Relaxed structures from a DFT study of Ca on Ir's site at the intrinsic stacking fault on (111) in Ir (Fm-3m)

They can include metastable forms and reference structures, such as a clean host or a free molecule. Learned potentials proposed many of the starting structures, and made any amorphous part.

A guest at one site (CaIr131), relaxed in r2SCAN:
132
Lattice="8.1569 -4.7094 0 0 9.4187 0 0 0 24.4309" pbc="T T T"
Ir 5.436 -3.138 2.209
Ir 1.359 -0.785 2.211
Ir 4.08 -0.786 2.211
Ir 6.795 -0.784 2.209
Ir 0 1.57 2.211
Ir 2.719 1.57 2.211
Ir 5.44 1.571 2.209
Ir 1.359 3.926 2.211
Ir 4.08 3.925 2.209
Ir 6.796 3.923 2.211
Ir 0 6.277 2.209
Ir 2.719 6.277 2.209
Ir 6.799 -3.925 4.423
Ir 2.719 -1.568 4.423
Ir 5.44 -1.571 4.433
Ir 1.359 0.785 4.435
Ir 4.077 0.784 4.423
Ir 6.797 0.785 4.428
Ir 0.002 3.139 4.423
Ir 2.717 3.139 4.423
Ir 5.436 3.139 4.433
Ir 1.359 5.496 4.433
Ir 4.078 5.494 4.428
Ir 0 7.851 4.423
Ir 6.778 -2.344 6.626
Ir 4.098 2.366 6.626
Ir 1.359 7.042 6.626
Ir 0 0 6.655
Ir 2.719 0 6.655
Ir 5.434 0.004 6.652
Ir 8.155 -0.006 6.652
Ir 1.359 2.354 6.655
Ir 6.803 2.356 6.652
Ir 2.72 4.704 6.652
Ir 5.442 4.713 6.652
Ir 4.073 7.066 6.652
Ir 8.134 -3.127 8.84
Ir 2.741 1.583 8.84
Ir 1.359 8.608 8.84
Ir 5.438 -3.137 8.863
Ir 4.058 -0.773 8.884
Ir 6.795 -0.786 8.863
Ir 5.438 1.572 8.863
Ir 1.359 3.901 8.884
Ir 4.08 3.923 8.863
Ir 6.818 3.936 8.884
Ir 0.002 6.278 8.863
Ir 2.717 6.278 8.863
Ir 5.438 -1.57 11.087
Ir 8.131 -1.523 11.088
Ca 1.359 0.785 11.135
Ir 4.132 0.784 11.088
Ir 6.797 0.785 11.083
Ir 5.438 3.14 11.087
Ir 8.129 3.094 11.088
Ir 2.745 3.186 11.088
Ir 1.359 5.494 11.087
Ir 4.078 5.494 11.083
Ir 6.744 5.493 11.088
Ir 2.747 7.803 11.088
Ir 4.057 -0.773 13.325
Ir 6.801 -0.777 13.342
Ir 5.443 1.563 13.342
Ir 8.148 1.569 13.342
Ir 1.359 3.9 13.325
Ir 4.075 3.932 13.342
Ir 6.819 3.937 13.325
Ir 2.727 6.278 13.342
Ir 5.433 6.272 13.342
Ir 8.104 -3.109 13.372
Ir 2.772 1.601 13.372
Ir 1.359 8.572 13.372
Ir 1.359 0.785 15.53
Ir 2.727 -1.57 15.564
Ir 5.438 -1.57 15.553
Ir 4.083 0.778 15.564
Ir 6.797 0.785 15.56
Ir 0.004 3.147 15.564
Ir 2.715 3.147 15.564
Ir 5.438 3.14 15.553
Ir 8.149 3.139 15.564
Ir 1.359 5.494 15.553
Ir 4.078 5.494 15.56
Ir 6.793 5.488 15.564
Ir 4.08 -2.355 17.771
Ir 6.795 -2.354 17.772
Ir 0.002 0.001 17.765
Ir 2.717 0.001 17.765
Ir 5.439 -0.001 17.771
Ir 1.359 2.353 17.765
Ir 4.08 2.356 17.772
Ir 6.796 2.355 17.771
Ir 0.001 4.711 17.771
Ir 2.718 4.711 17.771
Ir 5.437 4.708 17.771
Ir 1.359 7.062 17.772
Ir 5.439 -3.14 19.991
Ir 1.359 -0.784 19.99
Ir 4.078 -0.785 19.99
Ir 6.798 -0.785 19.991
Ir 0.001 1.569 19.99
Ir 2.718 1.569 19.99
Ir 5.437 1.569 19.991
Ir 1.359 3.924 19.99
Ir 4.078 3.924 19.991
Ir 6.798 3.925 19.99
Ir 0 6.28 19.991
Ir 2.719 6.28 19.991
Ir 6.797 -3.925 22.207
Ir 2.719 -1.57 22.207
Ir 5.437 -1.569 22.208
Ir 1.359 0.785 22.206
Ir 4.079 0.784 22.207
Ir 6.797 0.785 22.206
Ir 0 3.14 22.207
Ir 2.719 3.14 22.207
Ir 5.439 3.14 22.208
Ir 1.359 5.493 22.208
Ir 4.078 5.494 22.206
Ir 0 7.849 22.207
Ir 4.078 -2.355 24.425
Ir 6.798 -2.355 24.425
Ir 0.002 0.001 24.422
Ir 2.717 0.001 24.422
Ir 5.438 0 24.425
Ir 1.359 2.352 24.422
Ir 4.078 2.355 24.425
Ir 6.797 2.355 24.425
Ir 0 4.709 24.425
Ir 2.719 4.709 24.425
Ir 5.438 4.709 24.425
Ir 1.359 7.064 24.425

A guest at one site (CaIr131), relaxed in r2SCAN:
132
Lattice="8.1569 -4.7094 0 0 9.4187 0 0 0 24.4309" pbc="T T T"
Ir 5.438 -3.14 2.209
Ir 1.359 -0.784 2.203
Ir 4.079 -0.784 2.203
Ir 6.799 -0.786 2.212
Ir 0 1.569 2.203
Ir 2.719 1.57 2.212
Ir 5.438 1.569 2.203
Ir 1.36 3.925 2.203
Ir 4.077 3.925 2.203
Ir 6.796 3.924 2.212
Ir 0 6.279 2.209
Ir 2.719 6.281 2.212
Ir 6.8 -3.922 4.429
Ir 5.434 -1.569 4.429
Ir 8.142 -1.561 4.402
Ir 1.359 0.785 4.426
Ir 4.079 0.785 4.426
Ir 6.794 0.788 4.429
Ir 2.719 3.14 4.426
Ir 5.453 3.148 4.402
Ir 1.358 5.49 4.429
Ir 4.079 5.49 4.429
Ir 2.719 7.831 4.402
Ir 0.004 7.85 4.429
Ir 2.719 -0.034 6.608
Ir 1.33 2.371 6.608
Ir 4.107 2.371 6.608
Ir 6.796 -2.352 6.651
Ir 0.016 0.009 6.67
Ir 5.422 0.009 6.67
Ir 8.154 0 6.651
Ir 6.799 2.357 6.651
Ir 2.719 4.691 6.67
Ir 5.441 4.71 6.651
Ir 1.361 7.061 6.651
Ir 4.077 7.061 6.651
Ir 5.438 -3.14 8.868
Ir 8.116 -3.137 8.876
Ir 4.096 -0.821 8.876
Ir 6.796 -0.784 8.875
Ca 2.719 1.57 8.898
Ir 5.479 1.573 8.876
Ir 6.799 3.925 8.875
Ir 1.337 3.958 8.876
Ir 4.101 3.958 8.876
Ir 0 6.279 8.868
Ir 2.719 6.278 8.875
Ir 1.342 8.597 8.876
Ir 6.794 -3.919 11.093
Ir 5.435 -1.575 11.093
Ir 2.719 -1.547 11.08
Ir 1.315 0.759 11.146
Ir 4.123 0.759 11.146
Ir 6.801 0.79 11.093
Ir 0.019 3.128 11.08
Ir 5.419 3.128 11.08
Ir 2.719 3.191 11.146
Ir 1.353 5.495 11.093
Ir 4.085 5.495 11.093
Ir 0.003 7.843 11.093
Ir 5.438 -3.14 13.341
Ir 6.797 -0.785 13.338
Ir 2.719 1.57 13.32
Ir 6.797 3.925 13.338
Ir 0 6.279 13.341
Ir 2.719 6.279 13.338
Ir 8.147 -3.134 13.353
Ir 4.078 -0.796 13.353
Ir 5.448 1.576 13.353
Ir 1.349 3.93 13.353
Ir 4.089 3.93 13.353
Ir 1.36 8.622 13.353
Ir 6.798 -3.924 15.554
Ir 5.437 -1.57 15.554
Ir 8.155 -1.569 15.561
Ir 1.362 0.787 15.554
Ir 4.076 0.787 15.554
Ir 6.797 0.786 15.554
Ir 2.719 3.136 15.554
Ir 5.44 3.141 15.561
Ir 1.359 5.493 15.554
Ir 4.079 5.493 15.554
Ir 0.001 7.849 15.554
Ir 2.719 7.847 15.561
Ir 4.079 -2.354 17.767
Ir 6.798 -2.355 17.767
Ir -0.001 0 17.765
Ir 2.719 0 17.766
Ir 5.438 0 17.765
Ir 1.36 2.355 17.766
Ir 4.078 2.355 17.766
Ir 6.797 2.354 17.767
Ir 0.001 4.709 17.767
Ir 2.719 4.71 17.765
Ir 5.437 4.709 17.767
Ir 1.359 7.065 17.767
Ir 5.438 -3.14 19.987
Ir 1.36 -0.785 19.988
Ir 4.078 -0.785 19.988
Ir 6.797 -0.784 19.988
Ir 0 1.57 19.988
Ir 2.719 1.57 19.988
Ir 5.438 1.57 19.988
Ir 1.359 3.924 19.988
Ir 4.079 3.924 19.988
Ir 6.798 3.925 19.988
Ir 0 6.279 19.987
Ir 2.719 6.278 19.988
Ir 6.798 -3.924 22.206
Ir 2.719 -1.57 22.205
Ir 5.437 -1.57 22.206
Ir 1.361 0.785 22.201
Ir 4.077 0.785 22.201
Ir 6.797 0.785 22.206
Ir 0 3.14 22.205
Ir 2.719 3.138 22.201
Ir 5.438 3.14 22.205
Ir 1.359 5.494 22.206
Ir 4.079 5.494 22.206
Ir 0 7.849 22.206
Ir 6.796 -2.354 24.421
Ir 0 0 24.422
Ir 2.719 0.001 24.421
Ir 5.438 0 24.422
Ir 8.155 0.001 24.421
Ir 1.36 2.354 24.421
Ir 4.078 2.354 24.421
Ir 6.799 2.355 24.421
Ir 2.719 4.709 24.422
Ir 5.439 4.71 24.421
Ir 1.36 7.062 24.421
Ir 4.078 7.062 24.421

A guest at one site (CaIr131), relaxed in r2SCAN:
132
Lattice="8.1569 -4.7094 0 0 9.4187 0 0 0 24.4309" pbc="T T T"
Ir 5.422 -3.13 2.18
Ir 1.36 -0.785 2.205
Ir 4.076 -0.781 2.209
Ir 6.795 -0.789 2.209
Ir 0 1.571 2.205
Ir 2.735 1.579 2.18
Ir 5.443 1.57 2.209
Ir 1.361 3.92 2.209
Ir 4.081 3.928 2.209
Ir 6.796 3.924 2.205
Ir 0 6.26 2.18
Ir 2.714 6.28 2.209
Ir 6.768 -3.908 4.379
Ir 2.704 -1.561 4.445
Ir 5.436 -1.57 4.428
Ir 1.388 0.802 4.379
Ir 4.079 0.786 4.428
Ir 6.798 0.784 4.428
Ir 0 3.122 4.445
Ir 2.721 3.14 4.428
Ir 5.453 3.148 4.445
Ir 1.359 5.493 4.428
Ir 4.078 5.496 4.428
Ir 0 7.816 4.379
Ca 0 0 6.648
Ir 4.077 -2.354 6.66
Ir 6.775 -2.317 6.66
Ir 2.763 0.001 6.66
Ir 5.438 0 6.659
Ir 6.776 2.316 6.66
Ir 1.382 2.392 6.66
Ir 4.079 2.355 6.66
Ir 0 4.708 6.66
Ir 2.719 4.709 6.659
Ir 5.394 4.71 6.66
Ir 1.381 7.026 6.66
Ir 5.452 -3.148 8.863
Ir 1.381 -0.797 8.931
Ir 4.079 -0.787 8.881
Ir 6.799 -0.783 8.881
Ir 0 1.595 8.931
Ir 2.705 1.562 8.863
Ir 5.436 1.571 8.881
Ir 1.358 3.926 8.881
Ir 4.078 3.922 8.881
Ir 6.776 3.912 8.931
Ir 0 6.296 8.863
Ir 2.721 6.28 8.881
Ir 6.792 -3.921 11.104
Ir 2.737 -1.58 11.126
Ir 5.444 -1.569 11.091
Ir 1.365 0.788 11.104
Ir 4.076 0.779 11.091
Ir 6.794 0.79 11.091
Ir 2.713 3.14 11.091
Ir 5.42 3.129 11.126
Ir 0 3.16 11.126
Ir 1.363 5.499 11.091
Ir 4.081 5.489 11.091
Ir 0 7.842 11.104
Ir 5.435 -3.138 13.344
Ir 1.362 -0.786 13.341
Ir 4.079 -0.784 13.342
Ir 6.797 -0.785 13.342
Ir 0 1.573 13.341
Ir 2.722 1.571 13.344
Ir 5.438 1.569 13.342
Ir 1.36 3.924 13.342
Ir 4.078 3.925 13.342
Ir 6.795 3.923 13.341
Ir 0 6.276 13.344
Ir 2.719 6.279 13.342
Ir 6.799 -3.925 15.55
Ir 2.72 -1.57 15.555
Ir 5.44 -1.57 15.551
Ir 1.358 0.784 15.55
Ir 4.078 0.783 15.551
Ir 6.796 0.787 15.551
Ir 0 3.141 15.555
Ir 2.717 3.14 15.551
Ir 5.437 3.139 15.555
Ir 1.361 5.496 15.551
Ir 4.079 5.493 15.551
Ir 0 7.85 15.55
Ir 4.078 -2.354 17.766
Ir 6.797 -2.355 17.764
Ir 0 0 17.762
Ir 2.719 0 17.764
Ir 5.438 0 17.762
Ir 1.36 2.355 17.764
Ir 4.079 2.355 17.766
Ir 6.798 2.354 17.764
Ir 0 4.708 17.766
Ir 2.719 4.709 17.762
Ir 5.438 4.71 17.764
Ir 1.359 7.064 17.764
Ir 5.438 -3.14 19.985
Ir 1.358 -0.784 19.982
Ir 4.079 -0.784 19.986
Ir 6.797 -0.785 19.986
Ir 0 1.568 19.982
Ir 2.719 1.57 19.985
Ir 5.438 1.569 19.986
Ir 1.36 3.924 19.986
Ir 4.078 3.925 19.986
Ir 6.799 3.925 19.982
Ir 0 6.28 19.985
Ir 2.719 6.279 19.986
Ir 6.798 -3.925 22.201
Ir 2.719 -1.57 22.201
Ir 5.436 -1.569 22.2
Ir 1.359 0.784 22.201
Ir 4.08 0.786 22.2
Ir 6.797 0.783 22.2
Ir 0 3.14 22.201
Ir 2.721 3.141 22.2
Ir 5.438 3.14 22.201
Ir 1.359 5.492 22.2
Ir 4.076 5.495 22.2
Ir 0 7.85 22.201
Ir 4.079 -2.355 24.423
Ir 6.799 -2.355 24.413
Ir 0 0 24.423
Ir 2.718 -0.001 24.413
Ir 5.438 0 24.42
Ir 1.358 2.355 24.413
Ir 4.078 2.354 24.423
Ir 6.797 2.356 24.413
Ir 0 4.71 24.423
Ir 2.719 4.709 24.42
Ir 5.439 4.708 24.413
Ir 1.36 7.065 24.413

A guest at one site (CaIr131), relaxed in r2SCAN:
132
Lattice="8.1569 -4.7094 0 0 9.4187 0 0 0 24.4309" pbc="T T T"
Ir 0.016 0.009 0.005
Ir 5.422 0.009 0.005
Ir 2.719 4.691 0.005
Ir 5.438 -3.14 2.216
Ir 8.113 -3.139 2.215
Ir 4.1 -0.823 2.215
Ir 6.798 -0.785 2.216
Ca 2.719 1.57 2.217
Ir 5.482 1.57 2.215
Ir 6.797 3.924 2.216
Ir 1.337 3.962 2.215
Ir 4.101 3.962 2.215
Ir 0 6.279 2.216
Ir 2.719 6.279 2.216
Ir 1.338 8.596 2.215
Ir 2.719 -1.551 4.424
Ir 5.44 -1.571 4.443
Ir 6.799 0.784 4.443
Ir 0.017 3.13 4.424
Ir 5.421 3.13 4.424
Ir 8.155 3.139 4.443
Ir 1.359 5.496 4.443
Ir 4.078 5.496 4.443
Ir 6.796 5.493 4.443
Ir 1.331 0.768 4.489
Ir 4.107 0.768 4.489
Ir 2.719 3.173 4.489
Ir 6.801 -2.359 6.665
Ir 4.08 -2.35 6.665
Ir 2.719 -0.002 6.668
Ir 5.454 -0.009 6.694
Ir 1.358 2.355 6.668
Ir 4.08 2.355 6.668
Ir 6.794 2.351 6.665
Ir 0.005 4.709 6.665
Ir 2.719 4.728 6.694
Ir 5.433 4.709 6.665
Ir 8.141 4.7 6.694
Ir 1.357 7.069 6.665
Ir 5.438 -3.14 8.88
Ir 1.361 -0.785 8.887
Ir 4.077 -0.785 8.887
Ir 6.797 -0.785 8.877
Ir 0.001 1.571 8.887
Ir 2.719 1.57 8.876
Ir 5.437 1.571 8.887
Ir 1.359 3.923 8.887
Ir 4.079 3.923 8.887
Ir 6.798 3.925 8.877
Ir 0 6.279 8.88
Ir 2.719 6.279 8.877
Ir 2.719 -1.569 11.092
Ir 5.44 -1.571 11.093
Ir 1.36 0.785 11.093
Ir 4.077 0.785 11.093
Ir 6.799 0.784 11.093
Ir 0 3.139 11.092
Ir 2.719 3.138 11.093
Ir 5.438 3.139 11.092
Ir 8.155 3.138 11.093
Ir 1.36 5.497 11.093
Ir 4.078 5.497 11.093
Ir 6.795 5.493 11.093
Ir 5.438 -3.14 13.332
Ir 8.156 -3.14 13.335
Ir 4.08 -0.785 13.335
Ir 6.797 -0.785 13.337
Ir 2.719 1.57 13.333
Ir 5.439 1.569 13.335
Ir 1.36 3.926 13.335
Ir 4.078 3.926 13.335
Ir 6.798 3.925 13.337
Ir 0 6.279 13.332
Ir 2.719 6.278 13.337
Ir 1.358 8.634 13.335
Ir 6.797 -3.925 15.547
Ir 5.438 -1.57 15.547
Ir 8.156 -1.569 15.545
Ir 1.361 0.786 15.542
Ir 4.077 0.786 15.542
Ir 6.798 0.785 15.547
Ir 2.719 3.138 15.542
Ir 5.439 3.14 15.545
Ir 1.36 5.495 15.547
Ir 4.078 5.495 15.547
Ir 0 7.849 15.547
Ir 2.719 7.848 15.545
Ir 6.796 -2.353 17.756
Ir 0.001 0 17.758
Ir 2.719 0.001 17.757
Ir 5.437 0 17.758
Ir 8.155 0 17.756
Ir 1.36 2.354 17.757
Ir 4.078 2.354 17.757
Ir 6.799 2.356 17.756
Ir 2.719 4.709 17.758
Ir 5.44 4.71 17.756
Ir 1.36 7.062 17.756
Ir 4.078 7.062 17.756
Ir 5.438 -3.14 19.979
Ir 1.359 -0.784 19.973
Ir 4.079 -0.784 19.973
Ir 6.798 -0.785 19.984
Ir 0 1.569 19.973
Ir 2.719 1.57 19.985
Ir 5.438 1.569 19.973
Ir 1.36 3.925 19.973
Ir 4.078 3.925 19.973
Ir 6.797 3.924 19.984
Ir 0 6.279 19.979
Ir 2.719 6.28 19.984
Ir 6.801 -3.92 22.2
Ir 5.432 -1.569 22.2
Ir 8.141 -1.56 22.172
Ir 1.359 0.784 22.197
Ir 4.079 0.784 22.197
Ir 6.794 0.789 22.2
Ir 2.719 3.14 22.197
Ir 5.454 3.149 22.172
Ir 1.358 5.489 22.2
Ir 4.08 5.489 22.2
Ir 2.719 7.83 22.172
Ir 0.005 7.85 22.2
Ir 6.796 -2.353 24.418
Ir 2.719 -0.032 24.374
Ir 8.155 0 24.418
Ir 1.332 2.371 24.374
Ir 4.106 2.371 24.374
Ir 6.799 2.356 24.418
Ir 5.44 4.71 24.418
Ir 1.36 7.062 24.418
Ir 4.078 7.062 24.418

A guest at one site (CaIr131), relaxed in r2SCAN:
132
Lattice="8.1569 -4.7094 0 0 9.4187 0 0 0 24.4309" pbc="T T T"
Ir 5.454 -3.149 2.204
Ir 4.079 -0.787 2.223
Ir 6.799 -0.783 2.223
Ir 2.703 1.56 2.204
Ir 5.436 1.57 2.223
Ir 1.358 3.926 2.223
Ir 4.078 3.923 2.223
Ir 0 6.298 2.204
Ir 2.721 6.279 2.223
Ir 1.387 -0.801 2.269
Ir 0 1.601 2.269
Ir 6.77 3.909 2.269
Ir 6.796 -3.924 4.445
Ir 5.443 -1.571 4.44
Ir 1.361 0.786 4.445
Ir 4.075 0.781 4.44
Ir 6.796 0.79 4.44
Ir 2.714 3.139 4.44
Ir 1.361 5.499 4.44
Ir 4.082 5.49 4.44
Ir 0 7.847 4.445
Ir 2.736 -1.58 4.47
Ir 5.421 3.13 4.47
Ir 0 3.16 4.47
Ir 4.077 -2.354 6.662
Ir 6.797 -2.355 6.672
Ir 0 0 6.662
Ir 2.719 0 6.672
Ir 5.438 0 6.666
Ir 1.36 2.354 6.672
Ir 4.08 2.356 6.662
Ir 6.798 2.355 6.672
Ir 0 4.707 6.662
Ir 2.719 4.709 6.666
Ir 5.438 4.71 6.672
Ir 1.359 7.064 6.672
Ir 5.437 -3.139 8.878
Ir 1.359 -0.785 8.879
Ir 4.08 -0.786 8.88
Ir 6.798 -0.783 8.88
Ir 0 1.569 8.879
Ir 2.72 1.57 8.878
Ir 5.436 1.569 8.88
Ir 1.359 3.927 8.88
Ir 4.077 3.923 8.88
Ir 6.798 3.925 8.879
Ir 0 6.278 8.878
Ir 2.721 6.278 8.88
Ir 6.798 -3.925 11.091
Ir 2.718 -1.569 11.089
Ir 5.438 -1.569 11.089
Ir 1.359 0.784 11.091
Ir 4.079 0.784 11.089
Ir 6.797 0.785 11.089
Ir 0 3.139 11.089
Ir 2.719 3.14 11.089
Ir 5.439 3.14 11.089
Ir 1.36 5.494 11.089
Ir 4.078 5.494 11.089
Ir 0 7.85 11.091
Ir 5.439 -3.14 13.332
Ir 1.359 -0.784 13.33
Ir 4.079 -0.784 13.333
Ir 6.797 -0.785 13.333
Ir 0 1.569 13.33
Ir 2.718 1.569 13.332
Ir 5.438 1.569 13.333
Ir 1.36 3.924 13.333
Ir 4.078 3.925 13.333
Ir 6.798 3.925 13.33
Ir 0 6.28 13.332
Ir 2.719 6.279 13.333
Ir 6.798 -3.925 15.542
Ir 2.72 -1.57 15.543
Ir 5.436 -1.569 15.541
Ir 1.359 0.785 15.542
Ir 4.08 0.786 15.541
Ir 6.798 0.783 15.541
Ir 0 3.14 15.543
Ir 2.721 3.141 15.541
Ir 5.437 3.139 15.543
Ir 1.359 5.492 15.541
Ir 4.077 5.496 15.541
Ir 0 7.85 15.542
Ir 6.798 -2.355 17.749
Ir 2.719 0 17.749
Ir 1.359 2.355 17.749
Ir 6.797 2.355 17.749
Ir 5.438 4.709 17.749
Ir 1.36 7.064 17.749
Ir 4.08 -2.356 17.76
Ir 0 0 17.76
Ir 5.438 0 17.756
Ir 4.077 2.354 17.76
Ir 0 4.712 17.76
Ir 2.719 4.709 17.756
Ir 5.421 -3.13 19.951
Ir 1.361 -0.786 19.976
Ir 4.075 -0.781 19.981
Ir 6.796 -0.79 19.981
Ir 0 1.571 19.976
Ir 2.736 1.58 19.951
Ir 5.443 1.571 19.981
Ir 1.361 3.92 19.981
Ir 4.082 3.928 19.981
Ir 6.796 3.924 19.976
Ir 0 6.259 19.951
Ir 2.714 6.28 19.981
Ir 6.77 -3.909 22.153
Ir 2.703 -1.56 22.217
Ir 5.436 -1.57 22.198
Ir 1.387 0.801 22.153
Ir 4.079 0.787 22.198
Ir 6.799 0.783 22.198
Ir 0 3.121 22.217
Ir 2.721 3.139 22.198
Ir 5.454 3.149 22.217
Ir 1.358 5.493 22.198
Ir 4.078 5.496 22.198
Ir 0 7.817 22.153
Ir 4.078 -2.355 24.426
Ir 6.775 -2.316 24.426
Ca 0 0 24.426
Ir 2.763 0 24.426
Ir 5.438 0 24.426
Ir 6.775 2.316 24.426
Ir 1.382 2.393 24.426
Ir 4.078 2.355 24.426
Ir 0 4.709 24.426
Ir 2.719 4.709 24.426
Ir 5.394 4.709 24.426
Ir 1.382 7.026 24.426
